Relaxed structures from a DFT study of an ordered monolayer of the alcohol C18H38O (R-OH → RO* + H*, R = octadecyl, H* on a surface anion) on bare α-Al2O3(0001)

They can include metastable forms, forms that only their symmetry keeps from distorting, and reference structures, such as a clean host or a free molecule. Many lattices were held, and may come from another functional. Learned potentials proposed many of the starting structures, and made any amorphous part.

A free molecule (18 C, 38 H and 1 O atoms), relaxed in rev-vdW-DF2:
57
pbc="F F F"
O -0.549 0.004 -11.745
C 0.343 -0.001 -10.617
C -0.496 0.005 -9.352
C 0.357 0.002 -8.083
C -0.476 0.003 -6.801
C 0.371 0.002 -5.529
C -0.457 0 -4.244
C 0.392 0 -2.973
C -0.435 -0.004 -1.688
C 0.414 0 -0.417
C -0.412 -0.003 0.869
C 0.438 0.001 2.139
C -0.387 -0.001 3.426
C 0.463 -0.003 4.696
C -0.363 0 5.982
C 0.487 -0.003 7.253
C -0.339 -0.002 8.539
C 0.511 -0.002 9.811
C -0.328 0.004 11.089
H -0.02 -0.002 -12.562
H 1.002 0.89 -10.638
H 0.99 -0.9 -10.637
H -1.151 0.894 -9.367
H -1.16 -0.877 -9.365
H 1.019 -0.884 -8.085
H 1.025 0.884 -8.083
H -1.14 0.887 -6.797
H -1.142 -0.881 -6.797
H 1.037 0.886 -5.533
H 1.038 -0.881 -5.534
H -1.122 -0.884 -4.24
H -1.124 0.884 -4.238
H 1.06 -0.882 -2.98
H 1.055 0.886 -2.977
H -1.097 -0.891 -1.682
H -1.106 0.876 -1.682
H 1.076 0.888 -0.423
H 1.085 -0.88 -0.423
H -1.082 0.878 0.875
H -1.074 -0.891 0.876
H 1.107 -0.881 2.134
H 1.101 0.887 2.132
H -1.053 -0.885 3.431
H -1.054 0.883 3.433
H 1.127 -0.888 4.689
H 1.13 0.88 4.689
H -1.032 -0.881 5.988
H -1.027 0.886 5.988
H 1.15 -0.889 7.245
H 1.156 0.879 7.246
H -1.006 -0.884 8.547
H -1.005 0.882 8.547
H 1.178 0.879 9.801
H 1.173 -0.887 9.805
H -0.978 -0.884 11.14
H -0.977 0.894 11.132
H 0.305 0.007 11.989

A free molecule (18 C, 38 H and 1 O atoms), relaxed in rev-vdW-DF2:
57
pbc="F F F"
O -0.414 0.074 -11.833
C 0.377 -0.004 -10.638
C -0.456 0.035 -9.363
C 0.399 0.003 -8.095
C -0.429 0.036 -6.81
C 0.418 0.003 -5.539
C -0.412 0.039 -4.256
C 0.431 0.004 -2.982
C -0.401 0.041 -1.7
C 0.441 0.002 -0.425
C -0.391 0.036 0.856
C 0.452 -0.002 2.131
C -0.38 0.03 3.413
C 0.463 -0.009 4.687
C -0.369 0.021 5.969
C 0.474 -0.018 7.244
C -0.358 0.013 8.527
C 0.485 -0.031 9.802
C -0.358 0.006 11.076
H -1.027 -0.684 -11.844
H 1.014 -0.911 -10.65
H 1.048 0.869 -10.682
H -1.151 -0.828 -9.358
H -1.083 0.944 -9.375
H 1.031 -0.906 -8.098
H 1.097 0.861 -8.102
H -1.129 -0.821 -6.805
H -1.059 0.946 -6.807
H 1.12 0.859 -5.544
H 1.047 -0.907 -5.541
H -1.04 0.95 -4.254
H -1.116 -0.815 -4.253
H 1.135 0.858 -2.986
H 1.057 -0.909 -2.984
H -1.026 0.954 -1.697
H -1.107 -0.811 -1.698
H 1.067 -0.911 -0.43
H 1.146 0.855 -0.427
H -1.095 -0.818 0.858
H -1.017 0.949 0.861
H 1.154 0.853 2.13
H 1.08 -0.913 2.126
H -1.083 -0.825 3.413
H -1.008 0.941 3.418
H 1.093 -0.919 4.681
H 1.164 0.847 4.687
H -0.999 0.931 5.975
H -1.071 -0.835 5.969
H 1.102 -0.928 7.237
H 1.176 0.838 7.243
H -0.985 0.924 8.535
H -1.062 -0.841 8.526
H 1.191 0.819 9.798
H 1.108 -0.945 9.794
H -1.05 -0.85 11.118
H 0.27 -0.027 11.98
H -0.964 0.925 11.123

A slab (8 Al, 18 C, 38 H and 13 O atoms), relaxed in rev-vdW-DF2 with the first 5 atoms held:
77
Lattice="4.4914 -1.5559 0 -0.8983 4.6676 0 0 0 48" pbc="T T F"
Al 0.001 0 1
O 2.917 -0.966 1.137
O 1.299 1.069 1.137
O 3.871 1.453 1.137
Al 0.899 2.593 2.002
Al 2.697 0.518 2.302
O -0.214 1.62 3.291
O 2.295 2.109 3.307
O 0.617 4.048 3.307
Al 4.487 -1.552 4.184
Al 0.909 2.594 4.636
O 3.128 -1.069 5.505
O 1.09 0.958 5.522
O 3.872 1.633 5.493
Al 2.662 0.517 6.43
Al -0.845 4.584 6.789
O 1.607 -0.484 7.63
O 2.491 1.965 7.635
O 4.17 -0.045 7.798
Al 1.047 2.626 8.367
H 3.565 -0.115 8.575
O 1.02 2.677 10.08
H 0.917 0.64 10.592
H 2.501 1.421 10.856
C 1.402 1.581 10.925
H 2.665 -0.777 12.397
C 1.01 1.872 12.364
H -0.062 2.138 12.377
H 1.111 0.94 12.952
H 2.888 2.685 13.047
C 1.821 2.981 13.022
C 1.334 3.29 14.438
H 0.27 3.595 14.394
H 3.016 0.634 14.568
H 1.351 2.362 15.04
H 4.088 -0.603 15.229
C 3.026 -0.298 15.165
H 1.432 0.297 16.5
C 2.494 -0.011 16.568
H 3.278 1.997 16.726
H 1.599 3.722 17.16
C 3.277 1.061 17.318
H -0.154 2.307 17.392
H 1.672 1.655 18.641
C 2.732 1.344 18.716
H 4.414 -1.317 18.881
H 2.73 0.408 19.307
C 3.513 2.415 19.472
H 0.082 3.661 19.548
H 1.904 3.008 20.791
C 2.964 2.696 20.869
H 0.155 1.591 21.044
H 2.959 1.759 21.458
C 0.151 0.652 21.63
H 1.211 0.341 21.707
C 4.092 -0.629 23.028
H 3.032 -0.317 22.952
H 0.387 2.932 23.213
H 3.189 3.098 23.612
C 0.382 1.99 23.794
H 1.441 1.677 23.868
H 3.268 1.018 25.123
C -0.165 2.258 25.195
H 1.521 -0.408 25.387
H -0.171 1.314 25.773
H 1.686 3 26.017
C 0.625 3.314 25.961
H 3.54 2.345 27.329
C 0.106 3.575 27.375
H 1.812 0.899 27.56
H 0.107 2.63 27.949
C 1.821 -0.048 28.129
H 2.878 -0.372 28.155
C 1.331 0.201 29.554
H 0.286 0.558 29.562
H 1.947 0.959 30.066
H 0.47 3.942 30.153

A slab (8 Al, 18 C, 38 H and 13 O atoms), relaxed in rev-vdW-DF2 with the first 5 atoms held:
77
Lattice="4.4914 -1.5559 0 -0.8983 4.6676 0 0 0 48" pbc="T T F"
Al 0.001 0 1
O 2.917 -0.966 1.137
O 1.299 1.069 1.137
O 3.871 1.453 1.137
Al 0.899 2.593 2.002
Al 2.695 0.518 2.299
O -0.218 1.625 3.304
O 2.299 2.11 3.306
O 0.613 4.043 3.289
Al 0.008 0.002 4.183
Al 0.896 2.585 4.637
O 3.072 -1.055 5.492
O 1.103 0.936 5.503
O -0.61 3.245 5.52
Al 2.713 0.55 6.427
Al 3.495 3.111 6.789
O 4.049 -0.026 7.641
O 2.366 1.962 7.617
O 1.462 -0.478 7.805
Al 0.855 2.45 8.371
H 1.7 0.089 8.576
O 1.019 2.407 10.07
H 3.621 1.449 10.776
C 0.135 2.714 11.146
H 1.637 0.102 11.422
H 0 1.803 11.76
C 0.725 3.826 12.002
H 1.782 3.568 12.198
H 3.435 2.754 13.149
C 0 4.035 13.33
H 1.582 1.395 13.638
H -0.03 3.081 13.89
C 1.563 0.438 14.193
H 2.624 0.163 14.348
H -0.162 0.938 15.405
C 0.898 0.652 15.551
H 1.616 2.67 15.837
H -0.022 4.362 16.107
C 1.596 1.714 16.396
H 2.657 1.428 16.534
H -0.108 2.23 17.627
C 0.952 1.94 17.763
H 2.579 -0.71 18.031
H 0.933 0.986 18.324
C 1.663 3.005 18.594
H 2.724 2.714 18.725
H -0.032 3.528 19.835
C 1.029 3.238 19.965
H 2.657 0.589 20.228
H 1.012 2.286 20.53
C 2.642 -0.364 20.791
H 3.704 -0.653 20.918
H 0.95 0.155 22.035
C 2.012 -0.134 22.163
H 2.737 1.885 22.443
H 1.097 3.579 22.725
C 2.723 0.927 22.998
H 3.785 0.639 23.126
H 1.023 1.426 24.239
C 2.085 1.139 24.37
H 2.804 3.156 24.694
H 2.068 0.176 24.916
C 2.787 2.187 25.229
H -0.644 3.454 25.363
H 1.075 2.661 26.462
C 2.133 2.365 26.599
H 3.756 -0.3 26.996
H 2.103 1.386 27.115
C 3.727 -1.285 27.499
H 0.293 -0.028 27.636
H 1.111 3.848 28.72
C 2.158 3.523 28.865
H 2.1 2.528 29.342
H 3.835 0.834 29.354
C 3.768 -0.172 29.801
H 0.306 1.049 30.013
H 3.242 -0.077 30.764

A slab (8 Al, 18 C, 38 H and 13 O atoms), relaxed in rev-vdW-DF2 with the first 5 atoms held:
77
Lattice="4.4914 -1.5559 0 -0.8983 4.6676 0 0 0 48" pbc="T T F"
Al 0.001 0 1
O 2.917 -0.966 1.137
O 1.299 1.069 1.137
O 3.871 1.453 1.137
Al 0.899 2.593 2.002
Al 2.696 0.52 2.299
O -0.219 1.622 3.306
O 2.297 2.117 3.29
O 0.62 4.045 3.303
Al 3.593 3.104 4.182
Al 0.894 2.6 4.637
O 1.145 0.98 5.493
O 3.855 1.689 5.501
O 2.218 3.575 5.521
Al 2.716 0.49 6.428
Al 0.052 0.087 6.788
O 1.542 -0.385 7.648
O 4.111 0.084 7.62
O 2.452 2.077 7.785
Al 0.82 2.695 8.365
H 2.81 1.588 8.565
O 0.905 2.548 10.08
H 3.292 1.159 10.213
C -0.281 2.744 10.852
H 1.049 0.181 10.979
H 4.085 0.335 11.544
C -0.257 4.052 11.63
H 3.189 2.777 11.852
H 1.564 3.623 12.722
C 0.533 3.958 12.935
H 1.992 1.37 13.127
H 0.08 3.171 13.567
C 1.477 0.595 13.722
H 0.444 0.966 13.869
H 3.177 0.053 14.946
C 2.154 0.452 15.084
H 2.791 2.507 15.293
H 1.615 -0.308 15.681
C 2.228 1.754 15.875
H 1.207 2.166 15.994
H 3.888 1.168 17.132
C 2.87 1.586 17.251
H -0.069 0.522 17.483
H 2.303 0.831 17.83
C 2.951 2.879 18.056
H 1.934 3.301 18.174
H 0.113 3.822 19.308
C 3.588 2.69 19.431
H 0.661 1.619 19.696
H 3.016 1.931 19.998
C 0.085 0.858 20.256
H 3.562 -0.273 20.384
H 1.738 0.215 21.492
C 0.724 0.64 21.627
H 1.403 2.671 21.938
H -0.748 4.539 22.179
C 0.822 1.902 22.481
H -0.19 2.329 22.619
H 2.471 1.223 23.705
C 1.458 1.648 23.848
H 3.048 -1.002 24.22
H 0.879 0.867 24.379
C 1.557 2.886 24.735
H 0.546 3.318 24.873
H 3.191 2.175 25.957
C 2.174 2.588 26.101
H 3.741 -0.069 26.555
H 1.593 1.786 26.595
C 3.15 -0.873 27.034
H 2.135 -0.456 27.176
H 0.288 -0.049 28.243
C 3.757 -1.213 28.395
H 2.286 2.627 28.849
H -0.119 2.365 28.929
C 3.801 -0.029 29.358
H 2.785 0.34 29.576
H -0.221 1.254 30.316

A slab (24 Al, 36 C, 76 H and 38 O atoms), relaxed in rev-vdW-DF2 with the first 15 atoms held:
174
Lattice="2.6948 7.7793 0 -5.3896 6.2234 0 0 0 48" pbc="T T F"
Al -0.897 4.668 1
Al -5.389 6.224 1
Al -1.796 9.335 1
O -0.621 3.009 1.137
O -2.472 5.258 1.137
O 0.401 5.737 1.137
O -4.091 7.293 1.137
O -1.519 7.677 1.137
O 1.121 8.369 1.137
O -3.37 9.925 1.137
O -0.498 10.404 1.137
O -2.417 12.344 1.137
Al 0.899 2.594 2.002
Al -3.592 4.149 2.002
Al 0.001 7.261 2.002
Al -1.794 2.07 2.302
Al 1.794 5.188 2.302
Al -2.693 6.748 2.303
O -0.227 1.627 3.3
O -2.188 3.687 3.298
O 0.619 4.046 3.289
O -3.881 5.598 3.302
O -1.13 6.278 3.327
O 1.411 6.781 3.315
O -3.099 8.33 3.28
O -0.286 8.73 3.323
O -2.001 10.949 3.297
Al 0.003 0.023 4.219
Al -0.863 4.651 4.206
Al -1.836 9.31 4.212
Al -3.588 4.152 4.508
Al 0.888 2.593 4.664
Al -0.016 7.274 4.666
O -0.651 3.252 5.501
O 0.217 5.633 5.497
O -4.275 7.189 5.487
O -1.529 7.931 5.499
O 1.327 8.235 5.528
O -3.18 9.83 5.462
O -0.653 10.434 5.604
O -2.356 12.513 5.579
O -2.399 5.093 5.663
Al -1.757 2.037 6.505
Al 1.763 5.106 6.495
Al -2.701 6.835 6.63
Al 0.012 0.138 6.856
Al -0.825 4.749 6.852
Al -1.813 9.346 6.879
Al -3.655 4.232 7.068
O -1.251 6.28 7.645
O -0.246 8.937 7.636
O -2.206 10.94 7.641
O -0.381 1.661 7.66
O -2.072 3.63 7.737
O 0.64 4.231 7.678
O -3.896 5.835 7.685
O -2.962 8.29 7.698
O 1.529 6.733 7.76
Al -0.135 7.38 8.432
Al -4.474 8.848 8.42
H 1.975 6.346 8.551
H -1.983 3.314 8.66
O 0.826 2.565 10.14
O 0.164 7.381 10.095
H -0.352 4.726 10.506
H -1.925 5.588 10.54
H -2.748 7.872 10.594
C -3.469 8.596 11.03
C -0.98 5.421 11.096
H -2.918 9.552 11.167
C -0.245 6.743 11.282
H -1.428 2.748 11.836
H -3.966 5.997 11.84
H -0.171 0.535 11.922
H 0.659 6.553 11.89
H -0.883 7.435 11.866
H -2.987 3.581 12.018
C -4.577 6.711 12.427
C -3.912 8.092 12.4
C -1.979 3.471 12.468
C -1.256 4.813 12.468
H 0.804 2.616 12.859
H -0.287 4.684 12.99
H -3.007 8.064 13.038
H -1.832 5.533 13.082
H -2.252 11.87 13.331
H 0.407 8.628 13.37
H 1.61 6.491 13.608
H -1.141 9.455 13.584
C -2.106 2.933 13.894
C -4.73 6.185 13.862
C -0.118 9.367 14.002
C -2.746 12.615 13.987
H -1.091 2.843 14.331
H -3.724 6.106 14.321
H 0.115 0.713 14.468
H -2.635 3.679 14.518
H -0.498 6.773 14.896
H -3.136 10.005 14.861
H 0.772 4.693 15.169
H -1.991 7.671 15.196
C -0.194 8.848 15.436
C -2.805 12.073 15.418
C -3.584 10.76 15.536
C -0.955 7.53 15.563
H 0.832 8.721 15.834
H -1.777 11.927 15.803
H 2.118 6.61 16.076
H -0.675 9.611 16.079
H -1.405 4.935 16.421
H -4.038 8.146 16.382
H -0.1 2.871 16.725
H -2.851 5.89 16.771
C -1 6.984 16.989
C -3.64 10.196 16.958
C -1.815 5.698 17.112
C -4.454 8.905 17.072
H 0.033 6.803 17.347
H -2.61 10.013 17.322
H 1.32 4.736 17.637
H -1.425 7.753 17.663
H -4.937 6.289 17.921
H -2.302 3.094 17.96
H 1.718 8.819 18.283
H -1.03 11.855 18.333
C -1.847 5.132 18.531
C -4.494 8.332 18.49
C 0.059 0.833 18.616
C -2.688 3.862 18.659
H -3.461 8.126 18.832
H -0.812 4.923 18.865
H 0.494 2.876 19.182
H -2.241 5.902 19.223
H -0.486 9.034 19.532
H -3.128 12.226 19.481
H 0.842 6.995 19.834
H -1.9 10.032 19.896
C 0.03 0.264 20.036
C -2.708 3.295 20.077
C 1.875 6.779 20.171
C -0.864 9.814 20.223
H -1.67 3.076 20.396
H -4.325 6.271 20.365
H -0.355 1.037 20.73
H -3.083 4.071 20.774
H 1.377 4.176 21.021
H -1.368 7.217 21.116
H -0.048 5.17 21.34
H -2.78 8.223 21.458
C 1.831 6.211 21.592
C -0.889 9.259 21.648
C 0.975 4.95 21.705
C -1.748 8.004 21.797
H -2.528 12.212 21.932
H 0.146 9.036 21.972
H 1.443 6.984 22.284
H -1.26 10.042 22.338
H 0.482 2.339 22.523
H -2.276 5.396 22.702
H -0.965 3.312 22.798
C 0.889 4.374 23.119
H -3.695 6.401 23.074
C 0.045 3.101 23.195
C -1.79 7.457 23.224
C -2.649 6.2 23.359
H -3.48 10.386 23.493
H -0.758 7.241 23.558
H 0.466 5.136 23.802
H -2.17 8.244 23.903
H -2.652 5.814 24.391
H -0.684 1.614 24.625
C -0.074 2.531 24.608
H -4.472 8.505 25.021
H -0.544 3.26 25.289

A slab (24 Al, 36 C, 76 H and 38 O atoms), relaxed in rev-vdW-DF2 with the first 15 atoms held:
174
Lattice="1.7966 12.4468 0 -4.4914 1.5559 0 0 0 48" pbc="T T F"
Al -4.49 1.556 1
Al -0.897 4.668 1
Al -1.796 9.335 1
O -1.574 0.59 1.137
O -3.192 2.625 1.137
O -0.621 3.009 1.137
O -2.472 5.258 1.137
O 0.401 5.737 1.137
O -1.519 7.677 1.137
O 1.121 8.369 1.137
O -0.498 10.404 1.137
O -2.417 12.344 1.137
Al -3.592 4.149 2.002
Al 0.001 7.261 2.002
Al -0.897 11.929 2.002
Al -1.787 2.088 2.304
Al -2.7 6.738 2.306
Al 0.896 9.845 2.295
O -0.239 1.605 3.324
O -2.205 3.665 3.301
O -3.898 5.593 3.291
O -1.121 6.298 3.298
O -3.105 8.338 3.282
O -0.288 8.747 3.305
O -1.989 10.955 3.298
O 0.543 11.453 3.326
O -1.164 13.367 3.308
Al -4.441 1.567 4.225
Al -0.914 4.669 4.208
Al -1.829 9.311 4.201
Al -0.869 11.92 4.516
Al -3.614 4.175 4.671
Al -0.012 7.246 4.651
O -3.396 2.516 5.49
O -0.636 3.243 5.549
O -2.317 5.195 5.491
O 0.208 5.607 5.493
O -1.517 7.943 5.475
O -3.177 9.823 5.45
O -0.639 10.436 5.616
O -2.33 12.507 5.587
O 0.343 12.847 5.661
Al -2.681 6.794 6.467
Al 0.884 9.725 6.503
Al -1.774 2.172 6.657
Al -0.966 4.732 6.819
Al -4.423 1.69 6.862
Al -1.844 9.283 6.902
Al -0.95 11.956 7.087
O -1.316 6.272 7.627
O -3.048 8.214 7.62
O -2.205 10.888 7.65
O -2.956 1.133 7.684
O -0.356 1.614 7.707
O -2.092 3.638 7.67
O -0.279 8.898 7.654
O 0.659 11.375 7.721
O 0.585 4.248 7.821
Al -0.064 7.284 8.355
Al -3.572 4.087 8.49
H -3.73 6.39 8.599
H 0.805 11.051 8.634
O 0.028 7.141 10.069
O -3.536 4.349 10.169
H -2.524 9.512 10.169
H 0.248 9.8 10.394
H -2.423 2.669 10.753
C 1.048 7.832 10.784
H -1.007 4.69 11.133
C -2.869 3.594 11.18
C 0.569 9.196 11.27
H -1.982 11.716 11.444
H -3.147 8.773 11.655
H -2.69 6.359 11.85
H -3.627 3.283 11.924
C -1.778 4.401 11.87
H -0.342 9.049 11.879
H 0.809 11.95 11.904
C -2.865 11.501 12.079
H -1.275 3.727 12.594
C -2.296 5.643 12.594
C 1.111 11.241 12.704
H -0.364 6.579 12.784
H -2.497 10.837 12.887
H -3.249 1.278 13.037
H -3.153 5.367 13.241
H 0.19 11.025 13.28
C -1.215 6.319 13.438
H -2.1 8.29 13.43
H -0.592 1.429 13.54
C -2.36 13.473 13.618
H -0.818 5.593 14.178
C -1.7 7.569 14.169
C -0.202 0.727 14.304
H 0.244 8.508 14.349
H -2.03 12.75 14.39
H -2.78 3.269 14.519
H -2.556 7.31 14.823
H -1.072 0.458 14.934
H -1.502 10.232 14.932
C -0.618 8.259 14.999
H -0.079 3.394 15.096
C -3.644 2.996 15.155
C -1.114 9.527 15.695
H -0.224 7.552 15.757
H -3.246 2.291 15.913
C 0.318 2.691 15.854
H 0.816 10.492 15.889
H -2.252 5.222 16.056
H -1.981 9.279 16.337
H -0.544 2.42 16.494
C -0.048 10.233 16.532
H -0.953 12.197 16.462
H 0.463 5.361 16.637
C -3.115 4.956 16.697
C -0.565 11.493 17.225
H 0.346 9.53 17.294
C -3.634 6.212 17.396
H 1.359 12.465 17.442
H -2.718 4.252 17.456
H -1.706 7.177 17.596
H -1.435 11.233 17.859
H -2.213 1.72 18
H -0.006 4.392 18.038
C 0.489 12.202 18.074
C -2.57 6.917 18.238
H 1.015 7.326 18.177
C -1.835 1.013 18.765
H 0.876 11.499 18.839
C -3.082 8.177 18.936
H 0.089 1.979 19.008
H -2.177 6.211 18.996
H -1.149 9.135 19.133
H -0.915 13.198 19.388
H -1.677 3.689 19.548
C -0.79 1.717 19.63
H 0.547 6.361 19.58
H -2.897 10.856 19.707
C -2.015 8.88 19.774
C -1.321 2.975 20.317
H -0.414 1.01 20.396
H -1.626 8.175 20.536
C -2.523 10.143 20.469
H -3.883 5.469 20.604
H -0.586 11.084 20.703
H -2.212 2.716 20.919
H -1.179 5.633 21.107
H 1.091 8.335 21.096
C -0.287 3.665 21.207
C -1.464 10.834 21.33
H -2.331 12.815 21.257
C -0.811 4.932 21.882
H 0.06 2.954 21.983
C -1.972 12.099 22.022
H -3.371 7.437 22.117
H -1.093 10.122 22.094
H -0.033 13.022 22.272
H -1.692 4.682 22.504
H -0.641 7.609 22.621
H -2.856 11.851 22.641
C 0.238 5.639 22.742
H -3.578 2.334 22.834
C -0.915 12.779 22.893
C -0.276 6.918 23.404
H 0.602 4.943 23.522
C -3.224 1.6 23.577
H -2.824 9.437 23.649
H -0.558 12.062 23.657
H -1.158 6.679 24.028
H -2.437 2.085 24.177
H -2.274 13.823 24.247
C 0.782 7.622 24.254
H 0.394 8.553 24.698
H -3.367 8.529 25.077

A slab (24 Al, 36 C, 76 H and 38 O atoms), relaxed in rev-vdW-DF2 with the first 15 atoms held:
174
Lattice="2.6948 7.7793 0 -5.3896 6.2234 0 0 0 48" pbc="T T F"
Al -0.897 4.668 1
Al -5.389 6.224 1
Al -1.796 9.335 1
O -0.621 3.009 1.137
O -2.472 5.258 1.137
O 0.401 5.737 1.137
O -4.091 7.293 1.137
O -1.519 7.677 1.137
O 1.121 8.369 1.137
O -3.37 9.925 1.137
O -0.498 10.404 1.137
O -2.417 12.344 1.137
Al 0.899 2.594 2.002
Al -3.592 4.149 2.002
Al 0.001 7.261 2.002
Al -1.799 2.078 2.301
Al 1.797 5.192 2.301
Al -2.691 6.737 2.301
O -0.203 1.613 3.301
O -2.18 3.675 3.315
O 0.608 4.041 3.302
O -3.877 5.621 3.326
O -1.126 6.294 3.303
O 1.391 6.773 3.279
O -3.087 8.353 3.295
O -0.279 8.713 3.284
O -2.028 10.95 3.323
Al -0.893 4.692 4.225
Al 2.653 7.751 4.211
Al -1.763 9.321 4.194
Al -4.485 8.817 4.508
Al -3.605 4.169 4.668
Al -0.013 7.262 4.663
O -2.266 5.123 5.549
O 0.216 5.636 5.489
O -1.55 7.921 5.497
O 1.315 8.273 5.456
O -0.669 10.301 5.473
O -2.42 12.615 5.498
O -0.563 3.181 5.584
O -4.239 7.328 5.629
O -3.299 9.762 5.64
Al -2.645 6.708 6.532
Al 0.872 9.772 6.473
Al 1.785 5.289 6.612
Al -1.721 9.423 6.817
Al -0.002 0.012 6.896
Al -0.884 4.805 6.877
Al 0.845 2.675 7.065
O -0.411 1.613 7.64
O -0.256 8.921 7.647
O -2.139 10.966 7.568
O 0.609 4.278 7.681
O -3.829 5.827 7.686
O -1.257 6.336 7.674
O 1.531 6.738 7.705
O -2.956 8.308 7.731
O -2.061 3.646 7.823
Al 0.03 7.338 8.421
Al -1.057 12.025 8.451
H -1.605 3.18 8.565
H -2.838 8.053 8.671
H -1.766 9.72 9.783
O -0.113 7.521 10.111
O -1.15 11.685 10.143
H -3.074 10.858 10.208
C -2.024 10.578 10.436
H -0.196 4.793 10.737
H -2.496 8.072 11.24
H -1.592 5.729 11.304
H 1.346 6.638 11.302
C 0.253 6.838 11.294
C -0.52 5.535 11.496
H -3.876 9.097 11.691
C -1.94 10.062 11.856
C -2.839 8.828 11.976
H -0.894 9.794 12.086
H 0.049 7.511 12.152
H -0.873 2.908 12.436
H -2.253 10.844 12.571
H -3.399 6.194 12.703
H -2.241 3.923 12.888
C -0.351 4.96 12.905
C -1.188 3.702 13.143
H 0.718 4.744 13.101
H -4.773 7.209 13.153
C -3.737 6.945 13.444
C -2.853 8.188 13.36
H -0.646 5.732 13.643
H -1.818 7.921 13.65
H -3.196 8.932 14.105
H 1.045 8.908 14.082
H -1.521 12.082 14.241
H -0.325 9.932 14.521
C -1.112 3.166 14.576
H -2.94 13.07 14.618
H -0.059 2.94 14.836
C -3.744 6.322 14.839
C 0.722 9.698 14.79
C -1.906 12.843 14.946
H -2.704 6.081 15.137
H -1.436 3.959 15.279
H -4.102 7.073 15.571
H 0.25 7.106 15.675
H -2.374 10.219 15.77
H 1.58 4.969 16.118
H -1.144 8.116 16.076
C 0.757 9.14 16.214
C -0.104 7.885 16.379
C -1.937 12.254 16.354
H -0.892 1.132 16.499
C -2.777 10.983 16.463
H -3.596 4.257 16.683
H 0.41 9.919 16.922
H -2.327 13.013 17.06
H -0.591 5.28 17.236
H -3.254 8.367 17.302
H 0.7 3.116 17.649
H -2.001 6.276 17.616
C -0.111 7.315 17.798
C -0.965 6.053 17.936
C -2.819 10.406 17.877
C -3.656 9.133 17.992
H 0.928 7.092 18.112
H -1.785 10.197 18.217
H -0.483 8.087 18.501
H -3.219 11.171 18.571
H -1.458 3.444 18.797
H -4.16 6.531 18.837
H -0.189 1.297 19.205
H -2.873 4.438 19.165
C -0.986 5.482 19.354
C -3.695 8.564 19.41
C -1.837 4.219 19.492
C -4.544 7.301 19.536
H 0.051 5.261 19.676
H -2.662 8.349 19.746
H -1.363 6.254 20.053
H -4.086 9.336 20.102
H -2.389 12.489 20.348
H 0.334 9.402 20.354
H 1.604 7.277 20.734
H -1.068 10.41 20.734
C -1.865 3.654 20.913
C -4.576 6.721 20.95
C -0.033 10.179 21.053
C -2.757 13.253 21.062
H -0.831 3.427 21.239
H -3.544 6.479 21.27
H -2.239 4.432 21.607
H -4.939 7.494 21.657
H -3.305 10.648 21.812
H -0.585 7.591 21.899
H 0.682 5.429 22.186
H -1.971 8.61 22.304
C 1.7 5.172 22.532
C -0.057 9.609 22.472
C -2.808 12.644 22.463
C -0.935 8.365 22.61
H 0.977 9.366 22.786
H -1.782 12.389 22.793
H 2.21 7.176 23.182
H -0.411 10.389 23.174
H -1.504 5.741 23.462
H 1.006 3.637 23.928
H -2.888 6.78 23.872
C -3.762 10.771 23.924
C -0.953 7.777 24.022
C -1.845 6.542 24.14
H 0.08 7.522 24.322
H -2.758 10.493 24.286
H 1.194 5.251 24.654
H -1.295 8.552 24.733
H -1.846 6.134 25.163
